Monoclinic Sr2AgIn3 from first principles

Sr2AgIn3 was modelled from Sr2MgIn3 (Cm; itself a constructed crystal) by replacing Mg by Ag.

How was it computed?
The geometry is from r2SCAN (our DFT code, 500 eV cutoff) under symmetry constraints. Values from PBEsol (our DFT code) follow a separate relaxation.

Computing times, on virtual CPUs of a shared AMD EPYC server
Method | k-points | One run
r2SCAN (our DFT code) | 8×8×6 | 2.5 min on 1 CPU
PBEsol (our DFT code) | 8×8×6 | 95 s on 1 CPU
TPSS (VASP) | 8×8×6 | not given
OFR2 (VASP) | 8×8×6 | not given
HSE06 (our DFT code) | 7×7×5 | 87 s on 6 CPUs
One run is the wall time to compute the 6-atom cell from scratch, at fixed geometry with those k-points, plus any analysis of its bands, orbitals and charges, which differs between methods.

The plasma energy is the unscreened one, from the bands' slopes on the Fermi surface, which was sampled on a fine grid of its own, and not on the k-mesh. It is not the plasmon's energy, which is shifted by transitions between bands. Among metals that have been measured, Drude fits to optical data mostly come within 10% of such values for simple and noble metals. They are up to about 40% lower for transition metals and their compounds, and lower still for strongly correlated ones. The mean over directions is a root mean square. The resistivity is only the part that phonons cause in a perfect, ordered crystal, by the Boltzmann equation with harmonic phonons and no thermal expansion. In tests, half of 74 compounds measured 1.1 to 2 times r2SCAN's value, or 1.2 to 2.1 times PBEsol's, in part from their defects. A quarter measured more, carbides often several times as much, and a few about a third less than was computed. The mean over directions is the inverse of the mean conductivity, and is near a polycrystal's value.

Where are the atoms?
The crystal is monoclinic (Cm). Its primitive cell in fractional coordinates:
a, b, c = 6.454, 6.454, 8.001 Å; α, β, γ = 129.25°, 129.25°, 45.12°
Ag 0.6214 0.6214 0.8159
Sr 0.999 0.999 0.9929
Sr 0.9122 0.9122 0.4098
In 0.6162 0.6162 0.4204
In 0.3009 0.3009 0.5979
In 0.2832 0.2832 0.971

What is known of its stability?
At 0 K, r2SCAN finds no imaginary vibration in a supercell of 48 atoms.

What does the calculation predict?
Formation energy (eV/atom): r2SCAN gives −0.531, PBEsol gives −0.458
Volume per atom (Å³): r2SCAN gives 28.67, PBEsol gives 27.61
Resistivity from phonons at 300 K (mean over directions), in μΩ cm: r2SCAN gives 42.8, PBEsol gives 41.1
Drude plasma energy (mean over directions), in eV: r2SCAN gives 3.43, PBEsol gives 3.37

It has no band gap in r2SCAN. It has none in HSE06 either.